Relaxed structures from a DFT study of the etch step (*NH)(*O)2SiF + CH3F(g) → (*NH)(*O)SiF2 + *OCH3 (CH3F breaking the Si-O back bond; NH in place of one of the site's O neighbours) on α-cristobalite SiO2(101) with 4.9 single silanols per nm²

They can include metastable forms, forms that only their symmetry keeps from distorting, and reference structures, such as a clean host or a free molecule. Many lattices were held, and may come from another functional. Learned potentials proposed many of the starting structures, and made any amorphous part.

A slab (1 F, 16 H, 1 N, 62 O and 32 Si atoms), relaxed in r2SCAN+rVV10 with the first 40 atoms held:
112
Lattice="12.8567 0 0 -2.0524 12.6918 0 0 0 20" pbc="T T F"
H 7.08 2.814 6
H 3.353 5.987 6
H -0.375 9.16 6
H 8.755 12.333 6
H 1.73 0.184 6.474
H 10.859 3.357 6.474
H 7.132 6.53 6.474
H 3.405 9.703 6.474
O 5.86 1.102 7.332
O 2.133 4.275 7.332
O 11.262 7.448 7.332
O 7.535 10.621 7.332
Si 6.589 2.542 7.355
Si 2.862 5.715 7.355
Si -0.866 8.888 7.355
Si 8.264 12.061 7.355
Si 2.254 0.295 7.843
O 9.267 0.518 7.774
Si 11.383 3.467 7.843
O 5.539 3.691 7.774
Si 7.656 6.64 7.843
O 1.812 6.864 7.774
Si 3.929 9.813 7.843
O 10.941 10.037 7.774
O 0 2.816 7.898
O 9.129 5.989 7.898
O 5.402 9.162 7.898
O 1.675 12.335 7.898
Si 5.232 0.017 8.345
O 2.383 1.84 8.29
Si 1.505 3.19 8.345
O 11.512 5.013 8.29
Si 10.634 6.363 8.345
O 7.785 8.186 8.29
Si 6.907 9.536 8.345
O 4.058 11.358 8.29
O 7.806 2.577 8.414
O 4.078 5.75 8.414
O 0.351 8.923 8.414
O 9.481 12.096 8.414
Si 9.104 1.717 8.856
O 10.409 2.672 8.867
Si 5.378 4.891 8.854
O 6.68 5.849 8.865
Si 1.649 8.065 8.853
O 2.953 9.02 8.867
Si 10.779 11.238 8.851
O -0.773 12.192 8.866
O 5.246 0.639 9.832
O 1.555 3.865 9.808
O 10.673 7.027 9.813
O 6.903 10.167 9.833
O 5.2 4.298 10.348
O 10.561 10.672 10.348
O 8.911 1.144 10.362
O 1.443 7.493 10.351
O 0.183 2.16 11.213
O 9.172 5.399 11.201
Si 9.989 6.795 11.249
O 1.703 11.678 11.247
Si 4.561 0.392 11.268
Si 0.906 3.607 11.255
O 5.47 8.518 11.297
Si 6.25 9.936 11.289
O 3.559 1.615 11.598
O -0.15 4.781 11.593
O 8.993 8.017 11.583
O 5.228 11.148 11.624
Si 9.459 1.407 11.868
Si 5.693 4.511 11.879
Si 1.931 7.679 11.884
Si 11.062 10.868 11.875
O 10.945 0.805 12.08
O 7.173 3.91 12.117
O 3.398 7.05 12.097
O -0.339 10.201 12.07
O 9.608 2.993 12.175
O 5.789 6.077 12.244
Si 12.493 1.137 12.349
Si 8.714 4.329 12.335
O 2.052 9.244 12.282
O -1.615 12.43 12.257
O 5.715 0.395 12.402
O 2.069 3.656 12.38
O 11.146 6.775 12.381
Si 4.934 7.441 12.396
O 7.421 9.97 12.404
Si 1.193 10.608 12.359
Si 3.362 2.751 12.74
Si -0.395 5.905 12.737
Si 5.026 12.291 12.749
O 4.662 3.705 12.836
O 0.878 6.898 12.837
Si 8.747 9.112 12.754
O 10.005 10.126 12.849
N 8.407 0.623 12.951
O -0.149 1.828 13.813
O 8.945 4.996 13.806
O 1.37 11.305 13.825
H 8.714 0.681 13.917
O 5.06 8.048 13.891
H 9.86 4.978 14.127
O -0.761 5.176 14.149
H 0.759 1.797 14.153
O 2.981 2.033 14.155
H 5.944 8.233 14.229
O 8.429 8.369 14.164
F 4.771 11.599 14.158
H 3.377 1.171 14.328
H -0.387 4.299 14.301
H 8.74 7.463 14.277
H 2.047 10.93 14.397

A slab (1 F, 16 H, 1 N, 62 O and 32 Si atoms), relaxed in r2SCAN+rVV10 with the first 40 atoms held:
112
Lattice="12.8567 0 0 -2.0524 12.6918 0 0 0 25" pbc="T T F"
H 7.08 2.814 6
H 3.353 5.987 6
H -0.375 9.16 6
H 8.755 12.333 6
H 1.73 0.184 6.474
H 10.859 3.357 6.474
H 7.132 6.53 6.474
H 3.405 9.703 6.474
O 5.86 1.102 7.332
O 2.133 4.275 7.332
O 11.262 7.448 7.332
O 7.535 10.621 7.332
Si 6.589 2.542 7.355
Si 2.862 5.715 7.355
Si -0.866 8.888 7.355
Si 8.264 12.061 7.355
Si 2.254 0.295 7.843
O 9.267 0.518 7.774
Si 11.383 3.467 7.843
O 5.539 3.691 7.774
Si 7.656 6.64 7.843
O 1.812 6.864 7.774
Si 3.929 9.813 7.843
O 10.941 10.037 7.774
O 0 2.816 7.898
O 9.129 5.989 7.898
O 5.402 9.162 7.898
O 1.675 12.335 7.898
Si 5.232 0.017 8.345
O 2.383 1.84 8.29
Si 1.505 3.19 8.345
O 11.512 5.013 8.29
Si 10.634 6.363 8.345
O 7.785 8.186 8.29
Si 6.907 9.536 8.345
O 4.058 11.358 8.29
O 7.806 2.577 8.414
O 4.078 5.75 8.414
O 0.351 8.923 8.414
O 9.481 12.096 8.414
Si 9.104 1.717 8.856
O 10.409 2.671 8.866
Si 5.378 4.891 8.854
O 6.679 5.849 8.865
Si 1.65 8.065 8.853
O 2.954 9.021 8.868
Si 10.779 11.238 8.851
O -0.773 12.191 8.866
O 5.249 0.641 9.832
O 1.556 3.866 9.807
O 10.676 7.028 9.812
O 6.902 10.168 9.832
O 5.199 4.298 10.347
O 10.558 10.673 10.348
O 8.913 1.143 10.361
O 1.445 7.496 10.352
O 0.191 2.157 11.213
O 9.172 5.4 11.199
Si 9.991 6.795 11.247
O 1.707 11.679 11.245
Si 4.566 0.393 11.268
Si 0.91 3.606 11.255
O 5.473 8.519 11.299
Si 6.252 9.937 11.291
O 3.562 1.615 11.595
O -0.148 4.778 11.594
O 8.996 8.017 11.582
O 5.231 11.149 11.63
Si 9.464 1.409 11.866
Si 5.694 4.51 11.878
Si 1.933 7.681 11.886
Si 11.064 10.866 11.874
O 10.949 0.806 12.078
O 7.175 3.91 12.115
O 3.399 7.053 12.098
O -0.336 10.199 12.061
O 9.612 2.995 12.172
O 5.79 6.077 12.244
Si 12.497 1.136 12.349
Si 8.715 4.329 12.332
O 2.051 9.245 12.289
O -1.613 12.427 12.258
O 5.719 0.397 12.402
O 2.074 3.658 12.378
O 11.147 6.773 12.379
Si 4.937 7.442 12.397
O 7.426 9.973 12.402
Si 1.194 10.611 12.356
Si 3.365 2.749 12.739
Si -0.393 5.903 12.737
O 4.664 3.704 12.836
O 0.879 6.897 12.836
Si 8.749 9.111 12.754
O 10.01 10.122 12.85
Si 5.03 12.295 12.752
N 8.411 0.628 12.951
O -0.144 1.827 13.812
O 8.945 4.996 13.804
O 1.368 11.316 13.819
H 8.715 0.693 13.917
O 5.065 8.048 13.891
H 0.765 1.801 14.149
H 9.859 4.977 14.125
O -0.761 5.174 14.148
O 2.981 2.03 14.152
H 5.95 8.232 14.229
O 8.427 8.368 14.163
F 4.779 11.608 14.164
H 3.368 1.162 14.319
H -0.386 4.298 14.302
H 8.737 7.462 14.274
H 2.015 10.92 14.41

A slab (1 C, 2 F, 19 H, 1 N, 62 O and 32 Si atoms), relaxed in r2SCAN+rVV10 with the first 40 atoms held:
117
Lattice="12.8567 0 0 -2.0524 12.6918 0 0 0 25" pbc="T T F"
H 7.08 2.814 6
H 3.353 5.987 6
H -0.375 9.16 6
H 8.755 12.333 6
H 1.73 0.184 6.474
H 10.859 3.357 6.474
H 7.132 6.53 6.474
H 3.405 9.703 6.474
O 5.86 1.102 7.332
O 2.133 4.275 7.332
O 11.262 7.448 7.332
O 7.535 10.621 7.332
Si 6.589 2.542 7.355
Si 2.862 5.715 7.355
Si -0.866 8.888 7.355
Si 8.264 12.061 7.355
Si 2.254 0.295 7.843
O 9.267 0.518 7.774
Si 11.383 3.467 7.843
O 5.539 3.691 7.774
Si 7.656 6.64 7.843
O 1.812 6.864 7.774
Si 3.929 9.813 7.843
O 10.941 10.037 7.774
O 0 2.816 7.898
O 9.129 5.989 7.898
O 5.402 9.162 7.898
O 1.675 12.335 7.898
Si 5.232 0.017 8.345
O 2.383 1.84 8.29
Si 1.505 3.19 8.345
O 11.512 5.013 8.29
Si 10.634 6.363 8.345
O 7.785 8.186 8.29
Si 6.907 9.536 8.345
O 4.058 11.358 8.29
O 7.806 2.577 8.414
O 4.078 5.75 8.414
O 0.351 8.923 8.414
O 9.481 12.096 8.414
Si 10.78 11.24 8.85
Si 9.104 1.715 8.857
O 10.407 2.673 8.866
Si 5.377 4.892 8.851
O 6.679 5.849 8.867
Si 1.65 8.066 8.852
O 2.955 9.019 8.867
O -0.772 12.192 8.865
O 5.26 0.639 9.834
O 1.559 3.86 9.811
O 10.644 7.016 9.822
O 6.927 10.156 9.834
O 5.179 4.308 10.344
O 10.573 10.675 10.347
O 8.909 1.121 10.35
O 1.44 7.508 10.354
O 0.142 2.173 11.195
O 1.71 11.646 11.195
Si 4.553 0.368 11.254
Si 0.898 3.602 11.253
O 9.175 5.41 11.276
Si 9.993 6.808 11.283
O 5.451 8.542 11.308
Si 6.278 9.938 11.29
O 3.546 1.588 11.582
O -0.133 4.794 11.594
O 9.006 8.035 11.631
O 5.279 11.177 11.6
Si 9.439 1.388 11.863
Si 5.68 4.497 11.872
Si 1.935 7.685 11.885
Si 11.074 10.891 11.871
O 10.924 0.769 12.045
O 7.155 3.88 12.082
O 3.405 7.053 12.079
O -0.332 10.212 12.078
O 9.596 2.973 12.163
O -1.601 12.457 12.237
Si 12.461 1.139 12.326
O 5.779 6.061 12.269
O 2.067 9.25 12.3
Si 1.2 10.615 12.343
O 5.668 0.336 12.424
O 2.057 3.615 12.385
Si 8.691 4.3 12.353
O 11.175 6.788 12.384
Si 4.944 7.435 12.385
O 7.422 9.948 12.423
Si 3.356 2.716 12.731
Si -0.377 5.908 12.749
Si 5.016 12.285 12.743
O 4.647 3.688 12.826
O 0.898 6.903 12.846
Si 8.78 9.143 12.802
O 10.021 10.173 12.855
N 8.353 0.661 12.954
O -0.207 1.841 13.79
O 1.362 11.346 13.797
H 8.324 1.113 13.865
O 8.813 4.867 13.87
O 5.217 7.976 13.896
H 4.975 8.881 14.115
F 4.737 11.488 14.105
H 3.324 1.074 14.245
H 0.682 1.781 14.168
O 3.03 1.99 14.155
H 9.695 5.102 14.188
O -0.718 5.173 14.158
H -0.442 4.253 14.253
O 8.648 8.478 14.268
H 2.195 11.2 14.258
H 7.845 7.976 14.442
F 6.752 1.691 15.195
H 6.985 3.708 15.26
H 5.306 3.09 15.438
C 6.352 2.939 15.706
H 6.477 2.911 16.789

A slab (1 C, 2 F, 19 H, 1 N, 62 O and 32 Si atoms), relaxed in r2SCAN+rVV10 with the first 40 atoms held:
117
Lattice="12.8567 0 0 -2.0524 12.6918 0 0 0 25" pbc="T T F"
H 7.08 2.814 6
H 3.353 5.987 6
H -0.375 9.16 6
H 8.755 12.333 6
H 1.73 0.184 6.474
H 10.859 3.357 6.474
H 7.132 6.53 6.474
H 3.405 9.703 6.474
O 5.86 1.102 7.332
O 2.133 4.275 7.332
O 11.262 7.448 7.332
O 7.535 10.621 7.332
Si 6.589 2.542 7.355
Si 2.862 5.715 7.355
Si -0.866 8.888 7.355
Si 8.264 12.061 7.355
Si 2.254 0.295 7.843
O 9.267 0.518 7.774
Si 11.383 3.467 7.843
O 5.539 3.691 7.774
Si 7.656 6.64 7.843
O 1.812 6.864 7.774
Si 3.929 9.813 7.843
O 10.941 10.037 7.774
O 0 2.816 7.898
O 9.129 5.989 7.898
O 5.402 9.162 7.898
O 1.675 12.335 7.898
Si 5.232 0.017 8.345
O 2.383 1.84 8.29
Si 1.505 3.19 8.345
O 11.512 5.013 8.29
Si 10.634 6.363 8.345
O 7.785 8.186 8.29
Si 6.907 9.536 8.345
O 4.058 11.358 8.29
O 7.806 2.577 8.414
O 4.078 5.75 8.414
O 0.351 8.923 8.414
O 9.481 12.096 8.414
Si 5.379 4.897 8.845
Si 10.778 11.239 8.843
Si 9.097 1.706 8.87
O 10.407 2.663 8.872
O 6.685 5.845 8.867
Si 1.652 8.066 8.853
O 2.952 9.027 8.867
O -0.771 12.194 8.869
O 1.538 3.856 9.807
O 10.663 6.973 9.838
O 6.914 10.256 9.778
O 5.283 0.622 9.861
O 5.179 4.332 10.345
O 10.562 10.658 10.33
O 8.864 1.105 10.364
O 1.48 7.489 10.352
O 5.618 8.459 11.17
Si 6.356 9.894 11.235
O 0.18 2.154 11.257
Si 0.899 3.601 11.255
O 9.329 5.27 11.333
Si 10.063 6.714 11.314
Si 4.785 0.471 11.383
O -0.142 4.77 11.621
O 2.023 11.736 11.561
O 9.027 7.887 11.676
O 5.233 10.965 11.714
O 3.792 1.679 11.787
Si 5.726 4.58 11.848
Si -1.689 10.828 11.819
Si 9.423 1.244 11.885
Si 2.036 7.669 11.866
O -0.184 10.258 11.861
O 10.952 0.693 11.976
O 7.162 3.865 12.033
O 3.523 7.058 12.019
O 5.933 6.12 12.234
O 7.609 9.951 12.24
O -1.586 12.388 12.246
Si 12.478 1.065 12.306
O 9.516 2.816 12.268
O 2.079 3.648 12.346
Si 5.059 7.469 12.326
O 2.149 9.223 12.291
O 6.126 0.612 12.408
Si 8.707 4.206 12.391
O 11.262 6.794 12.399
Si 1.287 10.582 12.443
Si 3.415 2.887 12.818
Si -0.295 5.915 12.766
O 1.022 6.852 12.829
Si 8.87 9.085 12.762
O 10.197 10.016 12.82
O 4.64 3.933 12.86
N 8.596 0.301 13.056
Si 5.301 11.801 13.099
H 6.061 2.423 13.445
H 9.299 0.011 13.73
C 5.955 1.372 13.661
O -0.158 1.749 13.787
O 5.319 8.073 13.806
O 8.766 4.79 13.901
F 3.924 11.506 13.929
H 5.323 9.021 13.996
O 1.121 11.053 13.983
H 5.001 1.133 14.121
O -0.624 5.231 14.204
F 6.078 10.82 14.171
H 6.76 1.098 14.337
O 3.134 2.325 14.316
H 9.624 5.058 14.251
O 8.634 8.536 14.261
H -0.148 4.427 14.43
H 7.785 8.111 14.43
H 12.459 1.201 14.541
H 2.225 2.041 14.462
H 1.945 11.201 14.457

A slab (1 C, 2 F, 19 H, 1 N, 62 O and 32 Si atoms), relaxed in r2SCAN+rVV10 with the first 40 atoms held:
117
Lattice="12.8567 0 0 -2.0524 12.6918 0 0 0 25" pbc="T T F"
H 7.08 2.814 6
H 3.353 5.987 6
H -0.375 9.16 6
H 8.755 12.333 6
H 1.73 0.184 6.474
H 10.859 3.357 6.474
H 7.132 6.53 6.474
H 3.405 9.703 6.474
O 5.86 1.102 7.332
O 2.133 4.275 7.332
O 11.262 7.448 7.332
O 7.535 10.621 7.332
Si 6.589 2.542 7.355
Si 2.862 5.715 7.355
Si -0.866 8.888 7.355
Si 8.264 12.061 7.355
Si 2.254 0.295 7.843
O 9.267 0.518 7.774
Si 11.383 3.467 7.843
O 5.539 3.691 7.774
Si 7.656 6.64 7.843
O 1.812 6.864 7.774
Si 3.929 9.813 7.843
O 10.941 10.037 7.774
O 0 2.816 7.898
O 9.129 5.989 7.898
O 5.402 9.162 7.898
O 1.675 12.335 7.898
Si 5.232 0.017 8.345
O 2.383 1.84 8.29
Si 1.505 3.19 8.345
O 11.512 5.013 8.29
Si 10.634 6.363 8.345
O 7.785 8.186 8.29
Si 6.907 9.536 8.345
O 4.058 11.358 8.29
O 7.806 2.577 8.414
O 4.078 5.75 8.414
O 0.351 8.923 8.414
O 9.481 12.096 8.414
Si 5.382 4.895 8.844
Si 1.651 8.069 8.844
Si 10.78 11.238 8.844
Si 9.094 1.704 8.869
O 10.406 2.66 8.872
O 6.682 5.851 8.865
O 2.955 9.023 8.867
O -0.774 12.197 8.869
O 5.246 0.655 9.844
O 1.545 3.857 9.806
O 10.677 6.958 9.844
O 6.921 10.25 9.787
O 5.211 4.316 10.34
O 1.453 7.498 10.338
O 10.597 10.635 10.329
O 8.849 1.092 10.361
O 5.707 8.421 11.175
O 0.224 2.147 11.272
Si 0.901 3.612 11.253
O 9.371 5.218 11.328
Si 10.101 6.662 11.322
Si 6.477 9.835 11.268
Si 4.742 0.557 11.378
O -0.154 4.778 11.59
O 2.079 11.762 11.567
O 3.607 1.682 11.717
O 9.058 7.816 11.717
O 10.99 0.663 11.83
Si 5.752 4.531 11.849
Si 2.055 7.665 11.829
O -0.102 10.26 11.843
Si -1.62 10.797 11.806
Si 9.469 1.234 11.852
O 3.543 7.036 11.909
O 5.47 10.921 11.927
O 7.192 3.832 12.053
O 5.952 6.079 12.241
O 7.761 9.912 12.226
O -1.562 12.358 12.237
Si 12.49 1.029 12.271
O 9.574 2.791 12.279
Si 5.067 7.418 12.279
O 2.221 9.214 12.269
O 6.001 0.848 12.372
O 2.053 3.725 12.369
Si 8.738 4.171 12.398
O 11.289 6.769 12.418
Si 1.368 10.59 12.421
Si 3.365 2.885 12.788
O 4.625 3.897 12.819
Si -0.253 5.903 12.761
O 1.062 6.848 12.812
Si 8.987 9.028 12.791
O 10.331 9.929 12.819
N 8.665 0.386 13.119
Si 5.758 11.638 13.338
C 5.847 1.344 13.714
H 5.701 2.415 13.715
O -0.237 1.678 13.776
O 5.242 8.056 13.767
O 8.806 4.761 13.905
H 9.111 0.678 13.987
O 1.233 11.018 13.981
H 4.612 8.715 14.07
F 4.35 11.547 14.097
H 5.022 0.858 14.233
H 9.658 5.062 14.24
O -0.542 5.218 14.205
H 6.768 1.162 14.257
O 3.095 2.331 14.294
O 8.737 8.523 14.302
H 2.187 2.045 14.441
F 6.59 10.817 14.421
H 2.048 11.264 14.429
H 12.406 1.083 14.502
H 0.016 4.482 14.469
H 7.838 8.261 14.527

A slab (1 C, 2 F, 19 H, 1 N, 62 O and 32 Si atoms), relaxed in r2SCAN+rVV10 with the first 40 atoms held:
117
Lattice="12.8567 0 0 -2.0524 12.6918 0 0 0 25" pbc="T T F"
H 7.08 2.814 6
H 3.353 5.987 6
H -0.375 9.16 6
H 8.755 12.333 6
H 1.73 0.184 6.474
H 10.859 3.357 6.474
H 7.132 6.53 6.474
H 3.405 9.703 6.474
O 5.86 1.102 7.332
O 2.133 4.275 7.332
O 11.262 7.448 7.332
O 7.535 10.621 7.332
Si 6.589 2.542 7.355
Si 2.862 5.715 7.355
Si -0.866 8.888 7.355
Si 8.264 12.061 7.355
Si 2.254 0.295 7.843
O 9.267 0.518 7.774
Si 11.383 3.467 7.843
O 5.539 3.691 7.774
Si 7.656 6.64 7.843
O 1.812 6.864 7.774
Si 3.929 9.813 7.843
O 10.941 10.037 7.774
O 0 2.816 7.898
O 9.129 5.989 7.898
O 5.402 9.162 7.898
O 1.675 12.335 7.898
Si 5.232 0.017 8.345
O 2.383 1.84 8.29
Si 1.505 3.19 8.345
O 11.512 5.013 8.29
Si 10.634 6.363 8.345
O 7.785 8.186 8.29
Si 6.907 9.536 8.345
O 4.058 11.358 8.29
O 7.806 2.577 8.414
O 4.078 5.75 8.414
O 0.351 8.923 8.414
O 9.481 12.096 8.414
Si 10.776 11.238 8.85
Si 9.104 1.717 8.856
O 10.409 2.672 8.865
Si 5.378 4.89 8.853
O 6.679 5.849 8.865
Si 1.652 8.067 8.856
O 2.955 9.021 8.867
O -0.773 12.188 8.867
O 5.257 0.64 9.831
O 1.558 3.864 9.809
O 10.678 7.028 9.812
O 6.901 10.17 9.831
O 5.195 4.286 10.342
O 10.527 10.672 10.341
O 8.915 1.146 10.363
O 1.465 7.511 10.365
O 0.195 2.154 11.215
O 9.167 5.4 11.192
Si 9.989 6.793 11.245
O 1.707 11.686 11.241
Si 4.57 0.395 11.265
Si 0.914 3.603 11.258
O 5.466 8.53 11.303
Si 6.249 9.948 11.288
O 3.566 1.622 11.577
O -0.14 4.779 11.596
O 8.992 8.014 11.579
O 5.232 11.161 11.623
Si 9.464 1.414 11.867
Si 5.686 4.503 11.872
Si 1.925 7.711 11.907
Si 11.049 10.856 11.862
O -0.353 10.176 12.005
O 10.949 0.813 12.083
O 7.17 3.913 12.113
O 9.611 3.002 12.174
O 5.775 6.074 12.218
O 3.395 7.099 12.162
Si 12.5 1.13 12.349
Si 8.71 4.333 12.329
O 2.018 9.272 12.328
O -1.621 12.415 12.251
O 5.718 0.402 12.404
O 2.076 3.652 12.384
O 11.143 6.766 12.38
Si 4.951 7.449 12.404
O 7.426 9.979 12.397
Si 1.156 10.642 12.354
Si 3.366 2.736 12.737
Si -0.393 5.903 12.738
Si 8.741 9.109 12.749
O 4.66 3.702 12.838
O 0.872 6.907 12.843
Si 5.029 12.301 12.753
O 10.008 10.111 12.853
N 8.409 0.637 12.95
O -0.133 1.817 13.813
O 8.937 5.008 13.798
O 1.287 11.424 13.771
H 8.71 0.703 13.917
O 5.161 8.031 13.904
H 0.778 1.791 14.145
O 2.996 1.988 14.138
H 9.85 4.985 14.123
H 3.32 1.081 14.239
O -0.752 5.171 14.15
H 6.072 8.187 14.189
O 8.395 8.357 14.151
F 4.807 11.601 14.161
H -0.396 4.284 14.288
H 8.725 7.458 14.268
H 1.29 10.884 14.581
H 3.376 9.616 14.897
H 2.505 8.055 15.062
C 2.766 8.994 15.548
F 1.561 9.687 15.825
H 3.266 8.816 16.5

A slab (1 C, 2 F, 19 H, 1 N, 62 O and 32 Si atoms), relaxed in r2SCAN+rVV10 with the first 40 atoms held:
117
Lattice="12.8567 0 0 -2.0524 12.6918 0 0 0 25" pbc="T T F"
H 7.08 2.814 6
H 3.353 5.987 6
H -0.375 9.16 6
H 8.755 12.333 6
H 1.73 0.184 6.474
H 10.859 3.357 6.474
H 7.132 6.53 6.474
H 3.405 9.703 6.474
O 5.86 1.102 7.332
O 2.133 4.275 7.332
O 11.262 7.448 7.332
O 7.535 10.621 7.332
Si 6.589 2.542 7.355
Si 2.862 5.715 7.355
Si -0.866 8.888 7.355
Si 8.264 12.061 7.355
Si 2.254 0.295 7.843
O 9.267 0.518 7.774
Si 11.383 3.467 7.843
O 5.539 3.691 7.774
Si 7.656 6.64 7.843
O 1.812 6.864 7.774
Si 3.929 9.813 7.843
O 10.941 10.037 7.774
O 0 2.816 7.898
O 9.129 5.989 7.898
O 5.402 9.162 7.898
O 1.675 12.335 7.898
Si 5.232 0.017 8.345
O 2.383 1.84 8.29
Si 1.505 3.19 8.345
O 11.512 5.013 8.29
Si 10.634 6.363 8.345
O 7.785 8.186 8.29
Si 6.907 9.536 8.345
O 4.058 11.358 8.29
O 7.806 2.577 8.414
O 4.078 5.75 8.414
O 0.351 8.923 8.414
O 9.481 12.096 8.414
Si 9.105 1.717 8.855
O 10.408 2.672 8.866
Si 5.379 4.891 8.852
O 6.679 5.85 8.864
Si 1.65 8.064 8.853
O 2.954 9.02 8.866
Si 10.78 11.238 8.852
O -0.773 12.193 8.866
O 5.225 0.647 9.833
O 1.552 3.88 9.798
O 10.669 7.024 9.815
O 6.908 10.173 9.829
O 5.21 4.295 10.346
O 1.451 7.479 10.346
O 10.572 10.668 10.348
O 8.919 1.137 10.36
O 0.19 2.172 11.205
Si 0.902 3.624 11.243
O 9.162 5.417 11.224
Si 4.569 0.414 11.288
Si 9.99 6.807 11.256
O 5.479 8.522 11.292
Si 6.252 9.942 11.284
O 1.739 11.688 11.298
O 3.571 1.634 11.644
O -0.161 4.792 11.581
O 9.003 8.037 11.589
O 5.221 11.147 11.613
Si 9.483 1.403 11.859
Si 5.706 4.52 11.873
Si 1.945 7.676 11.878
Si 11.084 10.874 11.872
O 10.969 0.812 12.089
O 9.618 2.994 12.144
O 7.179 3.903 12.132
O 3.412 7.043 12.092
O -0.323 10.202 12.075
O 5.814 6.087 12.226
O -1.591 12.438 12.234
Si 12.521 1.144 12.346
Si 8.723 4.323 12.339
O 2.071 9.242 12.253
O 5.762 0.439 12.387
O 2.071 3.69 12.356
O 11.148 6.785 12.388
Si 4.947 7.443 12.389
O 7.425 9.991 12.398
Si 1.209 10.601 12.389
Si -0.39 5.912 12.732
Si 5.046 12.296 12.736
Si 3.356 2.796 12.76
O 4.673 3.734 12.843
O 0.888 6.898 12.83
Si 8.754 9.14 12.752
O 10.015 10.149 12.848
N 8.447 0.604 12.951
O -0.108 1.829 13.809
O 8.959 4.946 13.829
H 8.857 0.508 13.874
O 5.08 8.042 13.885
O 1.321 11.225 13.882
H 9.881 4.952 14.128
O -0.754 5.175 14.141
F 4.786 11.6 14.143
H 0.801 1.79 14.151
O 2.943 2.172 14.199
H 5.967 8.237 14.213
O 8.421 8.412 14.167
H -0.355 4.311 14.301
H 8.8 7.541 14.328
H 2.178 11.22 14.32
H 6.462 2.155 14.409
H 3.584 1.606 14.658
F 5.102 1.025 15.419
C 6.092 2.032 15.428
H 5.632 2.954 15.784
H 6.883 1.703 16.102

A slab (1 C, 2 F, 19 H, 1 N, 62 O and 32 Si atoms), relaxed in r2SCAN+rVV10 with the first 40 atoms held:
117
Lattice="12.8567 0 0 -2.0524 12.6918 0 0 0 25" pbc="T T F"
H 7.08 2.814 6
H 3.353 5.987 6
H -0.375 9.16 6
H 8.755 12.333 6
H 1.73 0.184 6.474
H 10.859 3.357 6.474
H 7.132 6.53 6.474
H 3.405 9.703 6.474
O 5.86 1.102 7.332
O 2.133 4.275 7.332
O 11.262 7.448 7.332
O 7.535 10.621 7.332
Si 6.589 2.542 7.355
Si 2.862 5.715 7.355
Si -0.866 8.888 7.355
Si 8.264 12.061 7.355
Si 2.254 0.295 7.843
O 9.267 0.518 7.774
Si 11.383 3.467 7.843
O 5.539 3.691 7.774
Si 7.656 6.64 7.843
O 1.812 6.864 7.774
Si 3.929 9.813 7.843
O 10.941 10.037 7.774
O 0 2.816 7.898
O 9.129 5.989 7.898
O 5.402 9.162 7.898
O 1.675 12.335 7.898
Si 5.232 0.017 8.345
O 2.383 1.84 8.29
Si 1.505 3.19 8.345
O 11.512 5.013 8.29
Si 10.634 6.363 8.345
O 7.785 8.186 8.29
Si 6.907 9.536 8.345
O 4.058 11.358 8.29
O 7.806 2.577 8.414
O 4.078 5.75 8.414
O 0.351 8.923 8.414
O 9.481 12.096 8.414
Si 9.104 1.716 8.856
O 10.408 2.672 8.865
Si 5.378 4.891 8.851
O 6.679 5.849 8.865
Si 1.65 8.065 8.854
O 2.954 9.02 8.867
Si 10.779 11.239 8.852
O -0.772 12.191 8.866
O 5.254 0.64 9.832
O 1.56 3.86 9.811
O 10.673 7.023 9.815
O 6.9 10.164 9.834
O 5.192 4.295 10.343
O 8.908 1.14 10.357
O 1.444 7.498 10.354
O 10.56 10.678 10.352
O 0.176 2.156 11.206
O 9.163 5.401 11.204
O 1.698 11.666 11.217
Si 4.554 0.382 11.257
Si 0.907 3.598 11.256
Si 9.99 6.792 11.251
O 5.464 8.526 11.308
Si 6.252 9.94 11.294
O 3.546 1.605 11.576
O -0.144 4.777 11.593
O 8.998 8.017 11.586
O 5.242 11.162 11.63
Si 9.443 1.407 11.868
Si 5.682 4.509 11.872
Si 1.925 7.684 11.89
Si 11.056 10.874 11.881
O 10.93 0.799 12.057
O 7.163 3.91 12.115
O 3.392 7.057 12.106
O -0.344 10.21 12.078
O 9.603 2.995 12.177
O 5.777 6.074 12.243
Si 12.471 1.139 12.342
Si 8.707 4.327 12.333
O 2.044 9.249 12.291
Si 1.189 10.616 12.349
O -1.626 12.435 12.269
O 5.684 0.378 12.411
O 2.066 3.635 12.388
O 11.144 6.763 12.384
Si 4.93 7.444 12.402
O 7.423 9.968 12.405
Si 3.362 2.727 12.732
Si -0.394 5.895 12.741
O 4.657 3.694 12.83
O 0.871 6.899 12.838
Si 8.747 9.111 12.758
Si 5.018 12.302 12.753
N 8.371 0.661 12.949
O 10.005 10.125 12.854
O -0.185 1.848 13.8
O 8.912 4.994 13.809
O 1.369 11.342 13.805
H 8.502 0.963 13.914
O 5.065 8.041 13.9
O 3.032 1.985 14.147
O -0.748 5.157 14.15
H 3.299 1.059 14.217
H 0.708 1.794 14.17
H 9.809 4.933 14.17
H 5.95 8.242 14.229
O 8.425 8.365 14.165
F 4.741 11.613 14.162
H -0.416 4.259 14.27
H 8.747 7.463 14.28
H 2.104 11.031 14.344
H 6.77 3.353 14.742
H 6.172 1.709 15.136
F 8.139 2.063 15.505
C 6.816 2.531 15.455
H 6.542 2.867 16.456
